Relaxed structures from a DFT study of Sb on Si's site next to interstitial H in SiGe (F-43m)

They can include metastable forms and reference structures, such as a clean host or a free molecule. Learned potentials proposed many of the starting structures, and made any amorphous part.

A periodic cell (Ge108HSbSi107), relaxed in HSE06:
217
Lattice="-0.0001 0 -16.6403 16.6402 0 0.0001 0 -16.6402 0" pbc="T T T"
Ge 16.553 -16.588 -16.553
Ge 2.762 -13.859 -16.626
Ge 8.325 -13.861 -16.638
Ge 13.85 -13.854 -16.635
Ge 5.553 -11.088 -16.638
Ge 2.775 -8.323 -16.638
Ge 5.56 -5.564 -16.635
Ge 16.637 -5.56 -16.637
Ge 2.826 -2.861 -16.553
Ge 13.854 -2.776 -16.638
Ge 5.555 -0.011 -16.626
Ge 11.09 0.002 -16.638
Si 9.71 -12.48 -15.25
Si 15.252 -12.478 -15.252
Si 1.386 -9.708 -15.252
Si 6.934 -9.704 -15.25
Si 12.479 -9.708 -15.252
Si 9.706 -6.935 -15.252
Si 6.936 -4.162 -15.252
Si 9.706 -1.387 -15.252
Si 6.938 -15.252 -15.249
Si 12.475 -15.253 -15.249
Si 1.381 -15.239 -15.228
Si 4.161 -12.475 -15.249
Si 4.161 -6.939 -15.249
Si 15.249 -6.94 -15.249
Si 1.371 -4.193 -15.22
Si 12.474 -4.164 -15.249
Si 4.175 -1.393 -15.228
Si 15.22 -1.402 -15.22
Ge 8.324 -16.638 -13.864
Ge 13.85 -16.638 -13.85
Ge 5.547 -13.867 -13.867
Ge 11.093 -13.864 -13.863
Ge 2.775 -11.089 -13.864
Ge 8.321 -11.092 -13.868
Ge 13.865 -11.092 -13.866
Ge -0.001 -8.323 -13.865
Ge 5.549 -8.32 -13.863
Ge 11.093 -8.321 -13.866
Ge 2.775 -5.564 -13.85
Ge 8.322 -5.548 -13.865
Ge 13.865 -5.548 -13.865
Ge 11.09 -2.774 -13.864
Ge 16.637 -2.776 -13.854
Ge 2.771 -0.002 -13.86
Ge 16.635 -13.854 -13.85
Ge 5.56 -2.779 -13.85
Si 4.161 -15.253 -12.478
Si 9.709 -15.251 -12.478
Si 15.249 -15.253 -12.475
Si 1.388 -12.472 -12.473
Si 6.935 -12.478 -12.482
Si 12.479 -12.479 -12.48
Si 4.162 -9.705 -12.478
Si 9.707 -9.707 -12.48
Si 15.252 -9.708 -12.479
Si 1.385 -6.941 -12.473
Si 6.935 -6.934 -12.48
Si 12.479 -6.935 -12.479
Si 4.161 -4.164 -12.475
Si 9.706 -4.162 -12.479
Si 15.249 -4.164 -12.474
Si 1.386 -1.388 -12.473
Si 6.942 -1.385 -12.473
Si 12.473 -1.389 -12.473
Ge 11.096 -16.638 -11.096
Ge 2.774 -13.865 -11.092
Ge 8.321 -13.864 -11.095
Ge 13.863 -13.864 -11.093
Ge -0.001 -11.09 -11.091
Ge 5.549 -11.093 -11.095
Ge 11.093 -11.093 -11.093
Ge 2.776 -8.317 -11.097
Ge 8.321 -8.321 -11.093
Ge 13.866 -8.321 -11.093
Ge 5.549 -5.551 -11.093
Ge -0.001 -5.549 -11.09
Ge 11.093 -5.548 -11.093
Ge 2.775 -2.775 -11.09
Ge 8.324 -2.774 -11.091
Ge 13.864 -2.774 -11.09
Ge 5.549 0 -11.092
Ge 16.638 0.002 -11.09
Si 1.386 -15.251 -9.707
Si 6.937 -15.251 -9.71
Si 12.478 -15.251 -9.709
Si 4.163 -12.477 -9.71
Si 9.706 -12.479 -9.706
Si 15.25 -12.48 -9.71
Si 1.386 -9.694 -9.72
Si 6.935 -9.707 -9.706
Si 12.48 -9.707 -9.707
Si 4.162 -6.935 -9.709
Si 9.707 -6.934 -9.707
Si 15.252 -6.935 -9.706
Si 1.386 -4.161 -9.706
Si 6.934 -4.164 -9.71
Si 12.479 -4.162 -9.706
Si 4.162 -1.388 -9.707
Si 9.72 -1.387 -9.72
Si 15.252 -1.387 -9.706
Ge 2.779 -16.635 -8.324
Ge 8.346 -16.637 -8.346
Ge 13.864 -16.638 -8.324
Ge 5.546 -13.868 -8.323
Ge 11.095 -13.864 -8.321
Ge 16.638 -13.861 -8.325
Ge 2.777 -11.068 -8.346
Ge 8.318 -11.095 -8.319
Ge 13.868 -11.092 -8.321
Ge -0.001 -8.323 -8.324
Ge 5.549 -8.318 -8.321
Ge 11.093 -8.321 -8.321
Ge 2.775 -5.55 -8.325
Ge 8.321 -5.546 -8.321
Ge 13.865 -5.548 -8.321
Ge 0 -2.773 -8.32
Ge 5.553 -2.776 -8.325
Ge 11.091 -2.774 -8.324
Si 1.381 -12.437 -6.977
Si 6.977 -1.393 -6.977
Si 4.162 -15.252 -6.934
Si 9.71 -15.251 -6.937
Si 15.249 -15.252 -6.938
Si 6.932 -12.482 -6.932
Si 12.482 -12.478 -6.935
Si 4.163 -9.704 -6.937
Si 9.706 -9.707 -6.935
Si 15.25 -9.704 -6.934
Si 1.388 -6.941 -6.942
Si 6.935 -6.932 -6.935
Si 12.48 -6.934 -6.935
Si 4.161 -4.164 -6.939
Si 9.71 -4.164 -6.934
Si 15.252 -4.162 -6.936
Si 1.39 -1.384 -6.939
Si 12.473 -1.385 -6.942
Ge 2.754 -13.813 -5.6
Ge 16.638 -11.088 -5.553
Ge 16.635 -5.564 -5.56
Ge 2.762 -2.787 -5.555
Ge 8.325 -2.776 -5.553
Ge 13.85 -2.779 -5.56
Ge 5.6 -0.019 -5.6
Ge 16.626 -0.011 -5.555
Ge 8.323 -13.868 -5.546
Ge 13.867 -13.867 -5.547
Ge 5.546 -11.091 -5.546
Ge 11.095 -11.093 -5.549
Ge 2.774 -8.321 -5.549
Ge 8.321 -8.318 -5.549
Ge 13.863 -8.32 -5.549
Ge 11.093 -5.551 -5.549
Ge 5.547 -5.547 -5.547
Ge 11.092 0 -5.549
H 4.159 -15.255 -4.159
Si 6.934 -15.252 -4.162
Si 12.478 -15.253 -4.161
Si 1.332 -15.18 -4.233
Si 4.162 -12.48 -4.162
Si 9.71 -12.477 -4.163
Si 15.249 -12.475 -4.161
Si 1.386 -9.707 -4.162
Si 6.937 -9.704 -4.163
Si 12.478 -9.705 -4.162
Si 4.161 -6.935 -4.161
Si 9.709 -6.935 -4.162
Si 15.249 -6.939 -4.161
Si 1.381 -4.186 -4.175
Si 6.939 -4.164 -4.161
Si 12.475 -4.164 -4.161
Si 4.233 -1.442 -4.233
Si 9.707 -1.388 -4.162
Si 15.228 -1.393 -4.175
Ge 3.229 -16.185 -3.229
Ge 8.324 -16.635 -2.779
Ge 11.092 -13.865 -2.774
Ge 16.626 -13.859 -2.762
Ge 5.6 -13.813 -2.754
Ge 2.779 -11.089 -2.779
Ge 8.346 -11.068 -2.777
Ge 13.864 -11.089 -2.775
Ge 5.549 -8.322 -2.774
Ge 11.096 -8.317 -2.776
Ge 16.638 -8.323 -2.775
Ge 2.771 -5.553 -2.771
Ge 8.325 -5.55 -2.775
Ge 13.85 -5.564 -2.775
Ge 16.553 -2.861 -2.826
Ge 5.555 -2.787 -2.762
Ge 11.09 -2.775 -2.775
Ge 13.86 -0.002 -2.771
Sb 1.503 -1.271 -1.503
Si 9.707 -15.251 -1.386
Si 15.228 -15.239 -1.381
Si 1.39 -12.475 -1.39
Si 12.473 -12.472 -1.388
Si 6.977 -12.437 -1.381
Si 4.162 -9.707 -1.386
Si 9.72 -9.694 -1.386
Si 15.252 -9.708 -1.386
Si 1.386 -6.941 -1.386
Si 6.942 -6.941 -1.388
Si 12.473 -6.941 -1.385
Si 4.175 -4.186 -1.381
Si 9.706 -4.161 -1.386
Si 15.22 -4.193 -1.371
Si 6.939 -1.384 -1.389
Si 12.473 -1.388 -1.386
Si 4.233 -15.181 -1.332
Ge 0 -11.094 0
Ge 11.091 -11.09 0.001
Ge 8.324 -8.323 0.001
Ge 13.864 -8.323 0.001
Ge 11.09 -5.549 0.001
Ge 8.32 -2.774 0

A periodic cell (Ge108HSbSi107, charge +1, net moment 1 μB), relaxed in HSE06:
217
Lattice="-0.0001 0 -16.6403 16.6402 0 0.0001 0 -16.6402 0" pbc="T T T"
Ge 11.086 -16.637 -16.637
Ge 13.834 -13.832 -16.629
Ge 11.082 -11.087 -16.636
Ge 16.635 -11.089 -16.637
Ge 2.777 -8.327 -16.637
Ge 8.327 -8.331 -16.636
Ge 13.861 -8.327 -16.638
Ge 5.581 -5.58 -16.629
Ge 11.087 -5.552 -16.638
Ge 8.324 -2.778 -16.637
Ge 16.431 -16.488 -16.488
Ge 2.925 -2.982 -16.489
Si 6.928 -15.257 -15.257
Si 4.156 -12.486 -15.257
Si 9.702 -12.481 -15.252
Si 1.386 -9.708 -15.251
Si 6.932 -9.711 -15.252
Si 9.705 -1.387 -15.251
Si 1.378 -15.221 -15.221
Si 12.47 -15.249 -15.25
Si 15.251 -12.471 -15.245
Si 12.474 -9.708 -15.249
Si 4.164 -6.944 -15.25
Si 9.706 -6.939 -15.249
Si 15.244 -6.945 -15.247
Si 1.361 -4.227 -15.202
Si 6.942 -4.162 -15.245
Si 12.468 -4.169 -15.247
Si 4.193 -1.395 -15.221
Si 15.187 -1.412 -15.202
Ge 5.542 -13.871 -13.872
Ge 11.088 -13.862 -13.862
Ge 2.772 -11.096 -13.867
Ge 8.318 -11.095 -13.865
Ge 13.862 -11.088 -13.862
Ge 0 -8.324 -13.862
Ge 5.551 -8.325 -13.862
Ge 11.093 -8.321 -13.863
Ge 8.325 -5.551 -13.862
Ge 13.863 -5.55 -13.865
Ge 0 -2.773 -13.854
Ge 11.089 -2.773 -13.862
Ge 2.76 -0.013 -13.868
Ge 8.317 -0.001 -13.867
Ge 13.834 -16.629 -13.832
Ge 16.637 -13.837 -13.837
Ge 2.785 -5.58 -13.832
Ge 5.576 -2.776 -13.837
Si 4.156 -15.257 -12.486
Si 9.702 -15.251 -12.481
Si 15.251 -15.245 -12.471
Si 1.386 -12.46 -12.46
Si 6.931 -12.483 -12.483
Si 12.478 -12.478 -12.478
Si 4.162 -9.711 -12.481
Si 9.705 -9.708 -12.479
Si 15.251 -9.705 -12.475
Si 1.385 -6.952 -12.461
Si 6.936 -6.935 -12.478
Si 12.479 -6.935 -12.476
Si 4.168 -4.162 -12.471
Si 9.709 -4.162 -12.475
Si 15.248 -4.165 -12.476
Si 1.385 -1.388 -12.466
Si 6.953 -1.387 -12.46
Si 12.461 -1.389 -12.461
Ge 11.083 -16.636 -11.087
Ge 16.635 -16.637 -11.09
Ge 2.772 -13.867 -11.096
Ge 8.318 -13.865 -11.096
Ge 13.862 -13.862 -11.088
Ge 5.548 -11.095 -11.096
Ge 11.092 -11.092 -11.092
Ge 16.637 -11.08 -11.081
Ge 2.778 -8.331 -11.087
Ge 8.321 -8.321 -11.092
Ge 13.866 -8.318 -11.09
Ge 5.552 -5.551 -11.088
Ge -0.001 -5.549 -11.091
Ge 11.095 -5.548 -11.09
Ge 2.776 -2.778 -11.09
Ge 8.333 -2.776 -11.081
Ge 13.864 -2.774 -11.091
Ge 5.546 -0.001 -11.096
Si 1.386 -15.251 -9.709
Si 6.932 -15.251 -9.712
Si 12.474 -15.249 -9.708
Si 4.162 -12.481 -9.712
Si 9.705 -12.479 -9.708
Si 15.251 -12.475 -9.705
Si 1.387 -9.7 -9.7
Si 6.935 -9.708 -9.708
Si 12.479 -9.705 -9.705
Si 4.164 -6.939 -9.708
Si 9.708 -6.934 -9.705
Si 15.253 -6.932 -9.703
Si 1.387 -4.163 -9.707
Si 6.938 -4.162 -9.705
Si 12.481 -4.16 -9.703
Si 4.163 -1.387 -9.709
Si 9.713 -1.386 -9.7
Si 15.25 -1.386 -9.707
Ge 2.777 -16.637 -8.327
Ge 8.327 -16.636 -8.331
Ge 13.861 -16.638 -8.327
Ge 0 -13.862 -8.324
Ge 5.551 -13.862 -8.325
Ge 11.093 -13.862 -8.321
Ge 2.778 -11.087 -8.331
Ge 8.322 -11.092 -8.321
Ge 13.866 -11.09 -8.319
Ge -0.001 -8.316 -8.316
Ge 5.551 -8.321 -8.321
Ge 11.095 -8.319 -8.319
Ge 2.775 -5.552 -8.327
Ge 8.324 -5.548 -8.319
Ge 13.867 -5.546 -8.318
Ge -0.001 -2.774 -8.326
Ge 5.551 -2.773 -8.324
Ge 11.097 -2.774 -8.316
Si 1.385 -12.461 -6.952
Si 6.953 -1.389 -6.952
Si 4.164 -15.249 -6.944
Si 9.706 -15.249 -6.939
Si 15.244 -15.247 -6.945
Si 6.936 -12.478 -6.935
Si 12.479 -12.475 -6.935
Si 4.164 -9.708 -6.939
Si 9.708 -9.705 -6.934
Si 15.253 -9.703 -6.932
Si 1.393 -6.935 -6.935
Si 6.938 -6.935 -6.935
Si 12.482 -6.931 -6.931
Si 4.167 -4.169 -6.946
Si 9.71 -4.16 -6.932
Si 15.257 -4.156 -6.933
Si 1.388 -1.385 -6.947
Si 12.478 -1.38 -6.935
Ge 5.581 -16.629 -5.58
Ge 11.087 -16.638 -5.553
Ge 16.634 -16.638 -5.572
Ge 8.325 -13.862 -5.551
Ge 13.863 -13.865 -5.55
Ge 2.785 -13.832 -5.58
Ge 5.552 -11.088 -5.551
Ge 2.775 -8.327 -5.553
Ge 16.637 -5.552 -5.553
Ge 5.549 -5.55 -5.55
Ge 2.775 -2.779 -5.572
Ge 13.861 -2.776 -5.553
Ge -0.001 -11.09 -5.55
Ge 11.095 -11.09 -5.548
Ge 8.324 -8.318 -5.548
Ge 13.867 -8.317 -5.546
Ge 11.096 -5.546 -5.547
Ge 8.323 -2.774 -5.549
Si 1.361 -15.201 -4.227
Si 6.942 -15.245 -4.163
Si 12.468 -15.247 -4.169
Si 4.168 -12.471 -4.163
Si 9.709 -12.475 -4.163
Si 15.248 -12.476 -4.165
Si 1.387 -9.707 -4.164
Si 6.938 -9.705 -4.163
Si 12.481 -9.703 -4.161
Si 4.167 -6.945 -4.169
Si 9.711 -6.932 -4.161
Si 15.257 -6.933 -4.156
Si 1.409 -4.171 -4.171
Si 6.937 -4.165 -4.165
Si 12.48 -4.156 -4.156
Si 4.212 -1.412 -4.227
Si 9.706 -1.386 -4.164
Si 15.243 -1.364 -4.171
Ge 2.925 -16.488 -2.983
Ge 8.324 -16.637 -2.778
Ge 13.842 -16.638 -2.78
Ge 0 -13.853 -2.773
Ge 11.089 -13.862 -2.773
Ge 5.576 -13.837 -2.776
Ge 2.776 -11.089 -2.778
Ge 8.333 -11.08 -2.777
Ge 13.864 -11.09 -2.774
Ge -0.001 -8.326 -2.774
Ge 5.551 -8.324 -2.773
Ge 11.097 -8.316 -2.775
Ge 2.775 -5.572 -2.78
Ge 13.861 -5.552 -2.776
Ge 8.323 -5.549 -2.774
Ge 5.56 -2.773 -2.773
Ge 11.087 -2.774 -2.774
Ge 16.572 -2.841 -2.841
Si 9.705 -15.251 -1.387
Si 4.193 -15.221 -1.395
Si 15.187 -15.201 -1.412
Si 1.385 -12.466 -1.388
Si 6.953 -12.46 -1.387
Si 12.461 -12.461 -1.389
Si 4.163 -9.708 -1.387
Si 9.714 -9.7 -1.386
Si 15.25 -9.707 -1.386
Si 6.953 -6.952 -1.389
Si 1.388 -6.947 -1.385
Si 12.478 -6.935 -1.38
Si 4.212 -4.227 -1.412
Si 9.706 -4.163 -1.386
Si 15.243 -4.171 -1.364
Si 6.947 -1.388 -1.388
Si 12.467 -1.385 -1.385
Sb 1.566 -1.208 -1.208
H 2.635 -0.138 -0.138
Ge 2.76 -13.868 -0.013
Ge 8.317 -13.867 -0.001
Ge 5.546 -11.096 -0.001
Ge 16.634 -5.572 0.002
Ge 13.842 -2.779 0.002
Ge 5.545 -0.013 -0.013

A periodic cell (Ge108HSbSi107, charge +2), relaxed in HSE06:
217
Lattice="-0.0001 0 -16.6403 16.6402 0 0.0001 0 -16.6402 0" pbc="T T T"
Ge 2.768 -13.864 -16.636
Ge 13.86 -13.863 -16.633
Ge 5.547 -11.088 -16.638
Ge 16.634 -11.087 -16.634
Ge 2.768 -8.311 -16.632
Ge 5.549 -0.005 -16.638
Si 1.382 -15.254 -15.255
Si 6.939 -15.257 -15.26
Si 12.485 -15.257 -15.258
Si 4.157 -12.475 -15.258
Si 9.709 -12.478 -15.255
Si 15.249 -12.477 -15.253
Si 1.382 -9.702 -15.253
Si 6.935 -9.703 -15.255
Si 12.481 -9.706 -15.254
Si 4.159 -6.931 -15.255
Si 9.711 -6.937 -15.256
Si 15.253 -6.933 -15.254
Si 1.384 -4.162 -15.255
Si 6.941 -4.173 -15.264
Si 12.483 -4.164 -15.256
Si 4.16 -1.391 -15.257
Si 9.716 -1.394 -15.261
Si 15.254 -1.391 -15.257
Ge 5.55 -13.866 -13.885
Ge 11.111 -13.862 -13.884
Ge 16.635 -13.867 -13.873
Ge 2.772 -11.09 -13.873
Ge 8.325 -11.087 -13.872
Ge 13.866 -11.091 -13.867
Ge 5.55 -8.311 -13.876
Ge 11.096 -8.321 -13.869
Ge 16.637 -8.319 -13.867
Ge 2.769 -5.552 -13.874
Ge 8.325 -5.553 -13.872
Ge 13.867 -5.549 -13.869
Ge 5.544 -2.798 -13.891
Ge 11.098 -2.778 -13.871
Ge 16.638 -2.778 -13.872
Ge 2.768 -0.006 -13.875
Ge 8.329 -0.005 -13.883
Ge 13.866 -0.004 -13.877
Si 4.163 -15.25 -12.506
Si 9.741 -15.267 -12.515
Si 15.24 -15.251 -12.495
Si 1.378 -12.473 -12.493
Si 6.927 -12.477 -12.5
Si 12.482 -12.478 -12.482
Si 4.154 -9.688 -12.5
Si 9.708 -9.705 -12.482
Si 15.251 -9.705 -12.483
Si 1.383 -6.932 -12.485
Si 6.936 -6.933 -12.485
Si 12.483 -6.937 -12.484
Si 4.162 -4.175 -12.494
Si 9.716 -4.172 -12.489
Si 15.254 -4.163 -12.484
Si 1.383 -1.39 -12.488
Si 6.954 -1.43 -12.524
Si 12.488 -1.394 -12.489
Ge 8.382 -13.833 -11.155
Ge 5.529 -0.061 -11.169
Ge 2.757 -13.885 -11.118
Ge 13.866 -13.866 -11.098
Ge 5.565 -11.053 -11.124
Ge 11.098 -11.087 -11.099
Ge 16.636 -11.092 -11.096
Ge 2.772 -8.313 -11.098
Ge 8.327 -8.313 -11.1
Ge 13.867 -8.321 -11.096
Ge 5.547 -5.551 -11.099
Ge 11.099 -5.553 -11.098
Ge 16.637 -5.55 -11.098
Ge 2.763 -2.799 -11.119
Ge 8.329 -2.791 -11.102
Ge 13.868 -2.78 -11.099
Ge 11.11 -0.005 -11.102
Ge 16.613 -0.01 -11.12
Si 7.168 -15.481 -9.941
Si 4.066 -12.369 -9.796
Si 12.487 -15.257 -9.712
Si 1.334 -15.238 -9.744
Si 9.727 -12.477 -9.7
Si 15.246 -12.474 -9.712
Si 1.359 -9.678 -9.717
Si 6.934 -9.685 -9.707
Si 12.482 -9.703 -9.708
Si 4.158 -6.93 -9.711
Si 9.712 -6.933 -9.709
Si 15.248 -6.93 -9.711
Si 1.382 -4.168 -9.709
Si 6.942 -4.173 -9.715
Si 12.491 -4.173 -9.714
Si 4.179 -1.439 -9.741
Si 9.751 -1.43 -9.727
Si 15.246 -1.391 -9.71
H 6.222 -14.647 -8.996
Ge 2.643 -0.126 -8.459
Ge 11.112 -13.866 -8.323
Ge 16.618 -13.865 -8.316
Ge 8.351 -11.054 -8.338
Ge 13.864 -11.088 -8.321
Ge 2.734 -11.038 -8.303
Ge 5.547 -8.306 -8.32
Ge 11.103 -8.311 -8.323
Ge 16.626 -8.305 -8.315
Ge 2.769 -5.551 -8.323
Ge 8.326 -5.551 -8.321
Ge 13.866 -5.554 -8.321
Ge 5.548 -2.802 -8.321
Ge 11.118 -2.798 -8.317
Ge 16.618 -2.796 -8.328
Ge 8.395 -0.061 -8.302
Ge 13.865 -0.005 -8.322
Ge 5.396 -13.46 -8.169
Si 6.968 -1.439 -6.952
Sb 4.088 -15.28 -6.861
Si 9.732 -15.25 -6.936
Si 15.239 -15.254 -6.931
Si 12.485 -12.475 -6.931
Si 1.332 -12.437 -6.943
Si 4.156 -9.677 -6.929
Si 9.727 -9.688 -6.927
Si 15.235 -9.69 -6.934
Si 1.38 -6.928 -6.932
Si 6.938 -6.93 -6.931
Si 12.481 -6.931 -6.932
Si 4.158 -4.176 -6.931
Si 9.721 -4.176 -6.936
Si 15.242 -4.171 -6.93
Si 1.349 -1.425 -6.917
Si 12.484 -1.391 -6.933
Si 7.023 -12.369 -6.839
Ge 16.625 -16.638 -5.547
Ge 8.345 -13.885 -5.531
Ge 13.862 -13.864 -5.541
Ge 11.099 -11.09 -5.546
Ge 16.608 -11.064 -5.533
Ge 5.529 -11.038 -5.507
Ge 2.764 -8.306 -5.537
Ge 8.324 -8.313 -5.545
Ge 13.859 -8.311 -5.541
Ge 5.549 -5.551 -5.542
Ge 11.1 -5.552 -5.542
Ge 16.636 -5.546 -5.544
Ge 2.775 -2.788 -5.548
Ge 8.345 -2.799 -5.536
Ge 13.866 -2.776 -5.544
Ge 11.102 -0.006 -5.541
Ge 2.609 -13.725 -5.383
Ge 5.686 -0.126 -5.416
Si 12.482 -15.254 -4.156
Si 9.719 -12.473 -4.152
Si 15.241 -12.476 -4.152
Si 1.381 -9.696 -4.154
Si 12.479 -9.702 -4.155
Si 4.159 -6.928 -4.153
Si 9.711 -6.932 -4.156
Si 15.251 -6.931 -4.157
Si 1.381 -4.163 -4.155
Si 6.936 -4.168 -4.156
Si 12.482 -4.162 -4.158
Si 9.715 -1.39 -4.156
Si 15.249 -1.392 -4.156
Si 1.325 -15.271 -4.099
Si 6.971 -15.238 -4.107
Si 4.169 -12.437 -4.106
Si 6.944 -9.678 -4.132
Si 4.144 -1.425 -4.122
Ge 2.774 -16.638 -2.758
Ge 5.543 -13.865 -2.751
Ge 11.1 -13.867 -2.768
Ge 8.323 -11.092 -2.769
Ge 13.861 -11.087 -2.767
Ge 5.542 -8.305 -2.759
Ge 11.094 -8.319 -2.77
Ge 16.634 -8.314 -2.767
Ge 2.77 -5.546 -2.769
Ge 8.325 -5.55 -2.77
Ge 13.867 -5.546 -2.771
Ge 5.555 -2.796 -2.751
Ge 11.099 -2.778 -2.771
Ge 16.638 -2.774 -2.771
Ge 13.866 -0.002 -2.771
Ge 16.603 -13.855 -2.736
Ge 2.759 -11.064 -2.741
Ge 8.347 -0.01 -2.746
Si 4.158 -15.254 -1.372
Si 9.722 -15.251 -1.373
Si 15.235 -15.258 -1.367
Si 1.379 -12.476 -1.374
Si 6.939 -12.474 -1.379
Si 12.48 -12.477 -1.382
Si 4.161 -9.69 -1.368
Si 9.71 -9.705 -1.384
Si 15.251 -9.704 -1.384
Si 1.383 -6.931 -1.384
Si 6.938 -6.93 -1.381
Si 12.481 -6.933 -1.386
Si 4.157 -4.171 -1.375
Si 9.711 -4.163 -1.387
Si 15.253 -4.162 -1.386
Si 1.382 -1.392 -1.382
Si 6.937 -1.391 -1.379
Si 12.483 -1.391 -1.387
Ge 8.325 -13.866 0.001
Ge 11.094 -11.091 0.001
Ge 8.323 -8.321 0
Ge 13.866 -8.318 0.002
Ge 5.548 -5.554 0.001
Ge 11.096 -5.549 0
Ge 16.638 -5.546 0.001
Ge 2.771 -2.776 0.001
Ge 8.326 -2.78 -0.001
Ge 13.868 -2.776 -0.001
Ge 11.104 -0.004 0.001
Ge 16.638 -0.002 0.001
